Relaxed structures from a DFT study of an O vacancy near the interface of Al2O3 on Al0.25Ga0.75N(0001)

They can include metastable forms and reference structures, such as a clean host or a free molecule. Learned potentials proposed many of the starting structures, and made any amorphous part.

A periodic cell (Al71Ga56H4N75O78), relaxed in r2SCAN:
284
Lattice="11.4785 0 0 -0.4415 11.47 0 -0.3357 -0.4538 23.5157" pbc="T T T"
N 3.475 0.875 -0.001
N 5.563 3.17 0.031
N 2.522 3.994 0.101
N 10.934 4.792 0.111
N 7.827 5.492 0.066
N 0.789 10.084 0.059
N 0.343 1.68 0.192
N 8.709 2.397 0.154
N 4.697 6.285 0.211
N 6.904 8.594 0.184
N 3.931 9.32 0.247
N 6.521 0.16 0.313
N 1.72 7.076 0.28
N 10.018 7.846 0.342
N 9.098 10.928 0.32
Al 5.158 1.451 0.718
Ga 2.171 2.175 0.71
Ga 7.332 3.717 0.688
Ga 10.463 3.004 0.75
Ga 4.309 4.456 0.764
Ga 1.21 5.245 0.796
Ga 9.555 5.996 0.812
Ga 6.526 6.763 0.782
Al 3.471 7.568 0.848
Ga 2.552 10.617 0.756
Ga 10.942 11.336 0.802
Al 8.268 0.718 0.881
Ga 0.339 8.347 0.854
Ga 8.647 9.101 0.902
Al 5.646 9.834 0.856
N 5.158 1.389 2.666
N 2.142 2.165 2.69
N 10.504 2.966 2.703
N 7.385 3.723 2.686
N 4.304 4.485 2.724
N 6.512 6.796 2.737
N 3.385 7.556 2.734
N 5.646 9.89 2.744
N 2.54 10.665 2.718
N 10.936 11.368 2.745
N 8.227 0.681 2.759
N 1.229 5.298 2.752
N 9.6 6.01 2.765
N 0.382 8.303 2.794
N 8.71 9.093 2.818
Al 6.49 0.181 3.338
Al 3.431 0.929 3.331
Ga 0.356 1.695 3.35
Ga 5.627 3.188 3.318
Ga 2.537 3.971 3.34
Ga 3.857 9.361 3.347
Ga 8.723 2.473 3.353
Ga 10.94 4.743 3.378
Ga 7.82 5.499 3.359
Ga 4.741 6.279 3.351
Al 1.671 7.04 3.374
Ga 10.055 7.805 3.381
Ga 6.938 8.578 3.406
Ga 0.796 10.112 3.394
Ga 9.152 10.892 3.394
N 6.516 0.176 5.239
N 3.399 0.893 5.25
N 0.308 1.72 5.31
N 8.779 2.474 5.313
N 5.641 3.21 5.278
N 2.538 3.973 5.294
N 10.923 4.703 5.34
N 7.806 5.541 5.313
N 4.791 6.311 5.309
N 1.659 7.032 5.272
N 10.028 7.836 5.333
N 3.834 9.385 5.298
N 0.82 10.124 5.341
N 9.167 10.837 5.346
N 6.983 8.559 5.357
Ga 8.28 0.679 5.926
Ga 5.17 1.426 5.9
Ga 2.094 2.188 5.944
Al 10.501 2.955 5.948
Ga 7.412 3.73 5.919
Ga 4.316 4.503 5.888
Ga 1.218 5.251 5.949
Ga 9.601 6.023 5.921
Al 6.527 6.803 5.91
Ga 3.424 7.578 5.914
Ga 0.342 8.324 5.936
Al 8.729 9.084 5.932
Ga 5.628 9.866 5.914
Al 2.546 10.63 5.923
Ga 11.385 -0.084 5.961
N 4.273 4.493 7.83
N 6.538 6.806 7.798
N 8.754 9.097 7.829
N 2.568 10.605 7.824
N -0.056 -0.051 7.919
N 8.289 0.705 7.886
N 5.162 1.442 7.851
N 2.06 2.226 7.924
N 10.501 2.903 7.86
N 7.444 3.697 7.874
N 1.254 5.224 7.926
N 9.62 6.01 7.864
N 3.436 7.622 7.867
N 0.349 8.315 7.886
N 5.587 9.874 7.862
Ga 5.632 3.231 8.436
Ga 4.763 6.297 8.411
Ga 6.964 8.617 8.445
Ga 6.506 0.19 8.501
Ga 3.398 0.918 8.511
Al 0.333 1.688 8.546
Al 8.754 2.446 8.47
Al 2.576 3.968 8.477
Ga 10.91 4.718 8.508
Ga 7.844 5.522 8.474
Ga 1.682 7.052 8.504
Ga 10.058 7.791 8.508
Al 3.859 9.379 8.47
Ga 0.809 10.095 8.538
Ga 9.198 10.884 8.504
N 4.779 6.277 10.331
N 8.79 2.464 10.358
N 5.614 3.264 10.372
N 2.662 3.981 10.389
N 7.821 5.535 10.427
N 6.943 8.698 10.381
N 3.862 9.418 10.366
N 6.471 0.205 10.461
N 3.375 0.885 10.483
N 0.31 1.683 10.499
N 10.885 4.699 10.481
N 1.704 7.032 10.479
N 10.065 7.758 10.454
N 0.854 10.046 10.505
N 9.225 10.884 10.451
Ga 7.414 3.711 10.92
Ga 1.245 5.205 10.89
Ga 5.133 1.507 11.026
Al 4.397 4.557 10.974
Ga 6.512 6.865 10.968
Ga 3.508 7.601 10.964
Ga 8.755 9.109 11.003
Al 5.601 9.912 10.995
Ga 8.288 0.68 11.075
Ga 2.095 2.227 11.06
Al 10.471 2.934 11.057
Ga 0.345 8.257 11.14
Al 2.558 10.595 11.121
Ga -0.05 -0.183 11.198
Ga 9.55 6.011 11.185
H 8.313 0.665 12.609
O 4.783 4.755 12.732
O 1.172 5.014 12.722
O 6.618 7.343 12.738
O 5.346 9.926 12.736
O 4.748 2.007 12.848
O 7.35 3.36 12.753
O 3.923 7.489 12.761
O 9.082 8.971 12.826
O 10.436 3.002 12.889
O 2.593 10.761 12.917
O 1.893 2.431 12.977
O 9.032 6.118 13.028
O 0.241 7.881 13.032
O -0.227 10.735 13.01
Al 5.703 3.371 13.623
Al 8.175 7.659 13.566
Al 0.567 3.576 13.662
Al 5.342 8.319 13.7
Al 8.782 2.887 13.76
Al 4.055 6.034 13.764
Al 0.899 6.415 13.786
Al 4.17 10.748 13.851
Al 3.329 2.152 13.985
Al 10.584 9.207 13.952
Al 1.158 11.109 14.23
O 8.712 1.316 14.625
O -0.302 5.428 14.641
O 2.485 6.187 14.611
O 5.575 0.404 14.827
O 4.151 3.534 14.825
Al 9.388 5.733 14.817
O 6.975 8.59 14.752
O 5.134 6.765 14.926
O 4.248 9.306 14.872
O 3.136 0.658 14.987
O 9.011 4.01 15.048
O 9.565 7.631 15.003
O 0.498 0.819 15.085
O 6.696 2.93 15.093
O 0.73 9.554 15.123
O 9.491 10.248 15.111
Al 10.211 0.503 15.26
Al 7.064 1.11 15.443
O 0.972 3.438 15.384
O 7.577 5.91 15.65
Al 8.016 9.591 15.827
Al 6.512 7.289 16.036
Al 7.48 4.174 16.179
Al 2.616 6.628 16.346
Al 4.527 0.74 16.365
Al 0.068 4.973 16.362
O 7.304 11.059 16.414
Al 0.622 2.036 16.542
Al 4.288 3.888 16.567
O 0.865 6.75 16.612
Al 3.914 8.966 16.554
O 10.354 1.47 16.72
Al 0.881 8.744 16.704
O 9.909 5.754 16.859
Al 9.558 7.507 16.928
O 7.942 8.246 17.005
O 6.149 1.35 17.053
O 3.806 2.277 17.12
O 5.883 4.425 17.216
O 3.149 5.148 17.241
O 5.319 7.975 17.234
O 10.675 8.819 17.299
O 3.948 10.636 17.299
O -0.01 3.603 17.551
O 8.508 3.776 17.652
Al 7.167 0.302 17.938
Al 9.584 2.434 17.938
O 1.537 1.329 17.972
O 1.525 9.638 18.243
O 8.506 1.135 18.623
Al 9.072 5.28 18.587
Al 3.263 2.208 18.806
O 9.653 7.109 18.906
Al 5.054 7.575 18.933
Al 1.553 -0.155 18.984
Al 5.865 4.532 19.038
Al 10.265 9.262 18.967
O 5.912 10.711 19.091
O -0.621 10.96 19.124
O 2.135 3.582 19.25
Al 2.891 5.234 19.223
O 8.682 10.064 19.244
Al 4.102 10.544 19.198
Al 0.297 3.41 19.337
O 4.614 5.906 19.265
O 1.595 6.533 19.311
O 3.713 8.707 19.265
O 3.387 0.474 19.43
O 10.571 2.115 19.414
O 4.8 3.156 19.526
O 10.609 4.856 19.546
Al 1.911 8.335 19.519
Al 9.868 0.434 19.552
O 7.497 5.118 19.575
Al 7.108 9.596 19.717
Al -0.254 6.599 19.751
O 6.476 8.009 19.808
O 0.078 8.439 19.957
O 1.145 11.063 20.967
O 6.703 1.967 21.219
O 0.53 3.531 21.216
O 3.015 5.06 21.167
O 3.973 10.504 21.182
O 9.313 0.553 21.28
O 2.024 8.532 21.341
O 3.386 2.176 21.402
Al 5.214 2.83 21.404
O 5.763 4.666 21.42
Al 3.16 0.346 21.526
O 8.907 3.763 21.472
Al 7.559 5.043 21.513
O 10.792 6.303 21.498
O 7.221 9.678 21.492
O 7.992 6.839 21.609
O 4.805 7.541 21.592
O 10 9.2 21.632
Al 0.458 9.497 21.628
Al 2.231 3.549 21.726
Al 10.568 4.465 21.709
Al 8.317 2.038 21.778
Al 6.601 7.994 21.754
Al 4.445 5.801 21.863
Al 3.645 8.899 21.895
Al 9.59 7.47 22.037
Al 8.732 10.41 22.012
H -0.005 1.207 22.686
H 6.217 -0.314 22.802
H 1.354 6.648 22.775

A periodic cell (Al71Ga56H4N75O78, charge +1, net moment 1 μB), relaxed in r2SCAN:
284
Lattice="11.4785 0 0 -0.4415 11.47 0 -0.3357 -0.4538 23.5157" pbc="T T T"
N 3.484 0.891 0.019
N 5.582 3.178 0.031
N 2.532 3.998 0.122
N 10.955 4.792 0.117
N 7.848 5.493 0.068
N 0.803 10.094 0.062
N 0.356 1.683 0.202
N 8.728 2.393 0.151
N 4.711 6.287 0.215
N 6.92 8.589 0.196
N 6.536 0.163 0.319
N 1.737 7.082 0.283
N 10.043 7.844 0.328
N 3.945 9.33 0.263
N 9.121 10.922 0.333
Al 5.174 1.457 0.729
Ga 2.177 2.182 0.736
Ga 7.355 3.717 0.693
Ga 10.477 3.005 0.757
Ga 4.323 4.462 0.775
Ga 1.224 5.255 0.812
Ga 9.576 5.999 0.815
Ga 6.541 6.76 0.791
Ga 2.564 10.625 0.77
Ga 10.96 11.34 0.817
Al 8.284 0.716 0.886
Al 3.487 7.574 0.856
Ga 0.357 8.355 0.857
Ga 8.667 9.091 0.906
Al 5.664 9.835 0.869
N 5.169 1.394 2.673
N 2.151 2.17 2.707
N 10.513 2.97 2.71
N 7.396 3.725 2.689
N 4.314 4.488 2.731
N 6.522 6.798 2.744
N 3.396 7.561 2.741
N 2.55 10.671 2.728
N 8.238 0.683 2.764
N 1.239 5.305 2.762
N 9.611 6.014 2.767
N 0.392 8.309 2.797
N 8.723 9.091 2.821
N 5.658 9.894 2.754
N 10.948 11.372 2.757
Al 6.5 0.184 3.345
Al 3.442 0.933 3.343
Ga 5.637 3.192 3.325
Ga 2.546 3.976 3.349
Ga 0.363 1.698 3.36
Ga 8.733 2.474 3.358
Ga 10.949 4.747 3.383
Ga 7.832 5.502 3.361
Ga 4.75 6.283 3.357
Al 1.68 7.047 3.38
Ga 10.068 7.808 3.387
Ga 6.949 8.581 3.411
Ga 3.868 9.366 3.355
Ga 0.807 10.116 3.404
Ga 9.162 10.892 3.398
N 6.52 0.18 5.248
N 3.406 0.897 5.261
N 0.313 1.722 5.319
N 8.784 2.476 5.319
N 5.644 3.213 5.285
N 2.543 3.977 5.303
N 10.928 4.707 5.343
N 7.812 5.545 5.316
N 4.793 6.316 5.316
N 1.663 7.039 5.278
N 10.034 7.84 5.339
N 3.84 9.391 5.308
N 6.987 8.565 5.364
N 0.826 10.128 5.352
N 9.17 10.84 5.352
Ga 8.283 0.68 5.93
Ga 5.176 1.429 5.909
Ga 2.099 2.191 5.946
Al 10.506 2.96 5.947
Ga 7.415 3.734 5.915
Ga 4.319 4.508 5.891
Ga 1.222 5.259 5.949
Ga 9.607 6.027 5.921
Al 6.53 6.808 5.909
Ga 3.427 7.585 5.916
Ga 0.346 8.329 5.942
Al 8.734 9.087 5.933
Ga 5.632 9.871 5.924
Al 2.551 10.634 5.933
Ga 11.388 -0.082 5.963
N 4.271 4.499 7.836
N 6.535 6.811 7.798
N 8.753 9.1 7.832
N 2.568 10.611 7.839
N -0.06 -0.052 7.926
N 8.285 0.707 7.895
N 5.163 1.444 7.867
N 2.061 2.227 7.929
N 10.504 2.908 7.861
N 7.439 3.702 7.871
N 1.254 5.233 7.928
N 9.622 6.015 7.868
N 3.431 7.632 7.871
N 0.349 8.32 7.896
N 5.585 9.881 7.88
Ga 5.629 3.238 8.434
Ga 4.756 6.309 8.402
Ga 6.964 8.619 8.441
Ga 6.505 0.196 8.518
Ga 3.398 0.924 8.52
Al 0.332 1.687 8.537
Al 8.753 2.454 8.453
Al 2.57 3.973 8.47
Ga 10.915 4.724 8.502
Ga 7.843 5.526 8.458
Ga 1.682 7.059 8.509
Ga 10.058 7.797 8.508
Al 3.855 9.381 8.483
Ga 0.809 10.099 8.541
Ga 9.193 10.883 8.502
N 8.785 2.48 10.338
N 4.762 6.296 10.322
N 5.602 3.276 10.378
N 2.646 3.985 10.381
N 7.817 5.538 10.411
N 6.939 8.693 10.38
N 3.855 9.42 10.39
N 6.469 0.213 10.505
N 3.371 0.893 10.504
N 0.303 1.676 10.489
N 10.89 4.7 10.485
N 1.696 7.04 10.49
N 10.06 7.765 10.461
N 0.852 10.053 10.518
N 9.207 10.88 10.458
Ga 7.409 3.719 10.897
Al 4.372 4.577 10.944
Ga 1.245 5.213 10.896
Ga 6.501 6.858 10.939
Ga 5.12 1.529 11.047
Al 10.47 2.932 11.027
Ga 3.496 7.6 10.997
Ga 8.74 9.103 11.01
Al 5.603 9.899 10.994
Ga 8.296 0.703 11.053
Ga 2.079 2.237 11.054
Ga 0.338 8.263 11.143
Al 2.552 10.603 11.126
Ga -0.068 -0.185 11.184
Ga 9.548 6.006 11.157
H 8.428 0.811 12.59
O 7.332 3.357 12.742
O 4.719 4.802 12.697
O 1.213 5.028 12.74
O 6.593 7.283 12.72
O 5.356 9.845 12.74
O 3.856 7.458 12.816
O 9.024 8.941 12.846
O 4.717 2.076 12.881
O 10.422 2.967 12.862
O 1.851 2.448 12.969
O 9.03 6.077 13.002
O 0.21 7.887 13.049
O -0.285 10.702 13.001
O 2.595 10.774 12.953
Al 8.146 7.583 13.548
Al 5.659 3.489 13.55
Al 8.783 2.814 13.683
Al 0.52 3.595 13.665
Al 5.328 8.202 13.709
Al 3.934 5.98 13.833
Al 0.82 6.403 13.793
Al 4.186 10.656 13.815
Al 10.527 9.162 13.948
Al 3.279 2.249 13.996
Al 1.12 11.165 14.176
O -0.352 5.316 14.588
O 8.568 1.26 14.675
O 2.37 6.27 14.703
O 5.494 0.383 14.812
O 4.041 3.696 14.817
Al 9.345 5.643 14.778
O 6.963 8.442 14.781
O 5.101 6.665 14.934
O 4.354 9.295 14.943
O 0.401 0.814 14.994
O 3.043 0.805 15.048
O 9.014 3.876 15.029
O 9.638 7.598 14.989
O 6.539 3.042 15.065
O 0.737 9.656 15.123
Al 10.138 0.452 15.22
O 9.367 10.21 15.181
Al 6.892 1.311 15.3
O 0.907 3.365 15.393
O 7.561 5.793 15.436
Al 8.014 9.357 15.909
Al 6.509 7.084 16.023
Al 7.508 4.14 16.175
Al 4.438 0.835 16.346
Al -0.076 4.743 16.336
Al 0.568 1.924 16.509
Al 2.339 6.441 16.462
Al 5.083 9.59 16.494
Al 4.346 3.97 16.561
O 6.766 10.411 16.617
O 10.311 1.315 16.71
O 9.76 5.617 16.793
Al 0.909 9.123 16.765
O 6.26 1.356 16.949
O 0.695 6.242 16.864
Al 9.71 7.393 16.921
O 8.016 7.959 16.995
O 3.893 2.353 17.153
O 5.938 4.525 17.223
O 5.384 7.977 17.213
O 3.23 5.172 17.299
O 10.738 8.809 17.29
O 4.08 10.786 17.337
O -0.176 3.406 17.538
O 8.468 3.676 17.668
Al 7.105 0.225 17.915
O 1.519 1.277 17.908
Al 9.601 2.36 17.909
O 1.61 9.76 18.285
O 8.52 0.986 18.504
Al 9.09 5.216 18.568
Al 3.339 2.269 18.849
O 9.765 7.073 18.845
Al 5.054 7.606 18.922
Al 1.533 -0.096 19.048
Al 10.26 9.183 18.987
Al 5.902 4.582 19.071
O -0.625 10.9 19.14
O 2.117 3.577 19.198
O 8.67 9.983 19.216
O 5.885 10.76 19.197
Al 0.277 3.337 19.328
Al 2.93 5.221 19.26
O 4.647 5.938 19.293
O 3.734 8.743 19.275
Al 4.075 10.582 19.268
O 3.383 0.535 19.446
O 10.527 2.042 19.441
O 1.692 6.553 19.352
Al 9.845 0.357 19.533
O 4.823 3.206 19.535
O 10.659 4.819 19.493
Al 1.95 8.356 19.533
O 7.547 5.125 19.579
Al -0.169 6.555 19.703
O 6.467 8.034 19.817
Al 7.094 9.622 19.771
O 0.129 8.422 19.93
O 1.58 -0.36 20.987
O 6.726 1.998 21.205
O 0.546 3.495 21.21
O 3.044 5.031 21.173
O 3.952 10.535 21.206
O 9.281 0.514 21.258
O 3.408 2.201 21.407
Al 5.242 2.854 21.442
O 5.795 4.689 21.416
O 2.039 8.573 21.352
O 8.939 3.76 21.471
Al 7.596 5.046 21.527
O 10.818 6.278 21.457
O 7.238 9.67 21.53
Al 3.157 0.379 21.568
O 8.017 6.845 21.601
O 4.811 7.555 21.613
O 10.026 9.19 21.605
Al 0.473 9.515 21.632
Al 10.598 4.449 21.72
Al 8.339 2.032 21.774
Al 2.237 3.546 21.761
Al 6.615 7.985 21.771
Al 4.463 5.812 21.868
Al 3.659 8.916 21.918
Al 9.628 7.452 22.021
Al 8.756 10.393 22.034
H 0.018 1.209 22.696
H 6.232 -0.311 22.809
H 1.368 6.652 22.778

A periodic cell (Al71Ga56H4N75O78, charge +1, net moment 1 μB), relaxed in r2SCAN:
284
Lattice="11.4785 0 0 -0.4415 11.47 0 -0.3357 -0.4538 23.5157" pbc="T T T"
N 3.477 0.869 0.004
N 5.556 3.17 0.026
N 0.784 10.071 0.039
N 2.513 3.986 0.123
N 10.931 4.784 0.12
N 7.818 5.485 0.062
N 0.341 1.671 0.192
N 8.704 2.394 0.16
N 4.692 6.277 0.205
N 6.892 8.581 0.187
N 3.923 9.313 0.244
N 6.519 0.154 0.313
N 1.717 7.067 0.275
N 10.012 7.839 0.331
N 9.098 10.911 0.322
Al 5.158 1.447 0.723
Ga 2.166 2.163 0.722
Ga 7.329 3.71 0.694
Ga 10.461 2.994 0.755
Ga 4.303 4.452 0.773
Ga 1.204 5.242 0.809
Ga 9.55 5.991 0.813
Ga 6.519 6.754 0.786
Al 3.466 7.56 0.849
Ga 0.335 8.339 0.847
Ga 2.545 10.61 0.755
Ga 10.942 11.326 0.796
Al 8.268 0.709 0.881
Ga 8.641 9.087 0.903
Al 5.641 9.828 0.857
N 5.16 1.387 2.666
N 2.143 2.159 2.695
N 10.505 2.96 2.705
N 7.384 3.719 2.687
N 4.304 4.481 2.727
N 6.509 6.79 2.737
N 3.385 7.55 2.732
N 5.645 9.884 2.742
N 2.539 10.66 2.714
N 10.939 11.361 2.74
N 8.229 0.675 2.757
N 1.229 5.294 2.759
N 9.599 6.004 2.763
N 0.382 8.297 2.787
N 8.71 9.084 2.816
Al 6.491 0.176 3.334
Al 3.433 0.923 3.332
Ga 0.357 1.688 3.35
Ga 5.627 3.185 3.321
Ga 2.537 3.966 3.343
Ga 3.856 9.355 3.345
Ga 8.724 2.468 3.35
Ga 10.939 4.738 3.379
Ga 7.82 5.495 3.359
Ga 4.74 6.275 3.355
Al 1.671 7.036 3.374
Ga 10.057 7.8 3.379
Ga 6.938 8.573 3.404
Ga 0.797 10.105 3.391
Ga 9.155 10.884 3.387
N 6.519 0.172 5.234
N 3.405 0.891 5.251
N 0.315 1.717 5.31
N 8.784 2.472 5.309
N 5.645 3.21 5.279
N 2.544 3.971 5.297
N 10.928 4.7 5.339
N 7.81 5.54 5.312
N 4.794 6.308 5.313
N 1.664 7.029 5.272
N 10.035 7.833 5.33
N 3.837 9.379 5.296
N 0.826 10.119 5.338
N 9.173 10.834 5.339
N 6.988 8.556 5.354
Ga 8.286 0.675 5.913
Ga 5.178 1.425 5.895
Ga 2.101 2.187 5.941
Al 10.505 2.953 5.942
Ga 7.417 3.729 5.913
Ga 4.32 4.5 5.891
Ga 1.223 5.249 5.947
Ga 9.607 6.021 5.915
Al 6.531 6.801 5.907
Ga 3.427 7.574 5.916
Ga 0.349 8.32 5.932
Al 8.735 9.081 5.923
Ga 5.632 9.862 5.906
Al 2.552 10.625 5.917
Ga -0.087 -0.088 5.951
N 5.177 1.445 7.848
N 4.281 4.492 7.838
N 6.544 6.805 7.797
N 8.764 9.097 7.821
N 2.58 10.603 7.819
N -0.043 -0.052 7.911
N 8.296 0.704 7.872
N 2.075 2.228 7.928
N 10.508 2.903 7.857
N 7.453 3.701 7.869
N 1.262 5.223 7.928
N 9.631 6.01 7.859
N 3.44 7.618 7.874
N 0.363 8.31 7.885
N 5.594 9.871 7.855
Ga 5.647 3.236 8.432
Ga 4.771 6.297 8.411
Ga 6.973 8.618 8.43
Ga 6.519 0.186 8.485
Ga 3.417 0.915 8.493
Al 0.344 1.689 8.526
Al 8.758 2.443 8.454
Al 2.583 3.975 8.481
Ga 10.92 4.719 8.499
Ga 7.855 5.525 8.461
Ga 1.689 7.045 8.512
Ga 10.071 7.792 8.492
Al 3.869 9.375 8.465
Ga 0.822 10.092 8.524
Ga 9.206 10.888 8.483
N 8.788 2.458 10.342
N 4.79 6.279 10.336
N 6.486 0.197 10.446
N 5.638 3.275 10.377
N 2.667 3.991 10.409
N 7.838 5.545 10.418
N 10.084 7.764 10.442
N 6.957 8.701 10.369
N 3.876 9.413 10.366
N 9.237 10.897 10.431
N 3.409 0.884 10.471
N 0.33 1.691 10.483
N 10.889 4.697 10.478
N 1.711 7.018 10.502
N 0.874 10.048 10.493
Ga 7.442 3.724 10.912
Ga 1.236 5.197 10.929
Ga 6.526 6.872 10.947
Ga 5.17 1.509 11.002
Ga 2.126 2.215 11.007
Al 10.465 2.926 11.02
Al 4.413 4.561 10.978
Ga 3.517 7.6 10.965
Ga 8.772 9.119 10.963
Al 5.615 9.91 10.985
Ga 8.295 0.678 11.068
Ga 0.359 8.262 11.137
Al 2.577 10.597 11.105
Ga -0.037 -0.174 11.156
Ga 9.565 6.022 11.159
H 8.28 0.663 12.602
O 4.781 4.755 12.748
O 6.627 7.349 12.722
O 5.361 9.919 12.734
O 4.853 2.024 12.836
O 7.433 3.458 12.772
O 1.065 4.967 12.784
O 3.925 7.495 12.771
O 9.103 9.001 12.789
O 10.443 2.948 12.852
O 2.62 10.786 12.906
O 1.981 2.372 12.961
O 9.056 6.16 13.021
O 0.255 7.902 13.039
O -0.21 10.776 12.969
Al 8.172 7.722 13.529
Al 0.606 3.393 13.554
Al 5.778 3.413 13.621
Al 5.357 8.313 13.689
Al 8.824 2.935 13.815
Al 4.06 6.046 13.768
Al 0.882 6.42 13.819
Al 4.196 10.749 13.84
Al 3.443 2.124 13.948
Al 10.605 9.259 13.902
Al 1.177 11.157 14.179
O 8.747 1.337 14.62
O 2.483 6.184 14.622
O 5.598 0.424 14.811
Al 9.376 5.861 14.781
O 6.968 8.583 14.75
O 4.238 3.486 14.852
O -0.282 5.714 14.875
O 5.156 6.749 14.923
O 4.253 9.306 14.874
O 3.162 0.678 14.979
O 9.485 7.693 15.027
O 9.473 10.242 15.049
O 0.487 0.801 15.068
O 6.863 2.979 15.072
O 9.346 4.037 15.113
O 0.71 9.666 15.104
Al 10.203 0.47 15.235
O 0.692 3.329 15.305
Al 7.11 1.09 15.431
O 7.596 5.826 15.601
Al 8.054 9.541 15.839
Al 6.548 7.246 16.018
Al 10.95 4.454 16.113
Al 7.428 4.171 16.293
Al 2.587 6.584 16.344
Al 4.546 0.779 16.353
O 7.304 11.019 16.41
Al 0.565 1.911 16.558
Al 4.278 3.885 16.594
Al 4.096 9.046 16.577
O 10.313 1.308 16.766
O 1.161 7.396 16.804
Al 0.705 9.066 16.753
O 6.188 1.379 17.015
O 9.88 5.763 16.962
Al 9.564 7.517 16.997
O 7.91 8.175 17.009
O 3.798 2.274 17.139
O 3.131 5.143 17.229
O 5.352 7.94 17.23
O 5.868 4.423 17.259
O 10.512 8.974 17.327
O 3.984 10.681 17.288
O -0.189 3.432 17.535
O 8.523 3.738 17.654
Al 7.165 0.295 17.929
O 1.499 1.302 17.979
Al 9.599 2.375 17.967
O 1.519 9.759 18.238
Al 9.073 5.275 18.619
O 8.474 1.133 18.657
Al 3.256 2.216 18.829
Al 5.044 7.566 18.939
O 9.663 7.164 18.952
Al 1.506 -0.126 19.06
Al 5.842 4.539 19.11
Al 10.181 9.237 19.066
O 5.874 10.735 19.088
O 2.087 3.578 19.191
Al 2.862 5.217 19.247
O 3.687 8.712 19.151
Al 4.069 10.563 19.208
O -0.658 10.934 19.228
Al 0.264 3.383 19.34
O 4.586 5.905 19.263
O 1.595 6.507 19.342
O 8.614 10.083 19.269
O 3.374 0.495 19.447
Al 1.887 8.333 19.441
O 10.55 2.079 19.476
O 4.766 3.158 19.537
O 10.622 4.853 19.521
Al 9.824 0.412 19.594
O 7.5 5.118 19.57
Al -0.23 6.59 19.751
O 6.452 8.026 19.816
Al 7.047 9.627 19.757
O 0.098 8.439 19.927
O 1.586 -0.39 20.993
O 6.693 1.987 21.218
O 0.528 3.529 21.216
O 3.012 5.023 21.167
O 3.961 10.487 21.162
O 9.273 0.54 21.311
O 2.033 8.539 21.286
O 3.368 2.177 21.41
Al 5.198 2.826 21.431
O 5.758 4.673 21.382
Al 3.16 0.346 21.543
O 8.908 3.765 21.472
Al 7.56 5.039 21.532
O 10.786 6.29 21.491
O 7.182 9.679 21.522
O 7.976 6.835 21.603
O 4.781 7.535 21.574
O 9.978 9.182 21.578
Al 0.47 9.489 21.607
Al 10.569 4.456 21.73
Al 8.306 2.038 21.787
Al 2.215 3.537 21.764
Al 6.584 7.985 21.765
Al 4.429 5.795 21.862
Al 3.628 8.891 21.9
Al 9.58 7.456 22.026
Al 8.714 10.391 22.02
H -0.004 1.199 22.686
H 6.219 -0.322 22.803
H 1.349 6.633 22.77
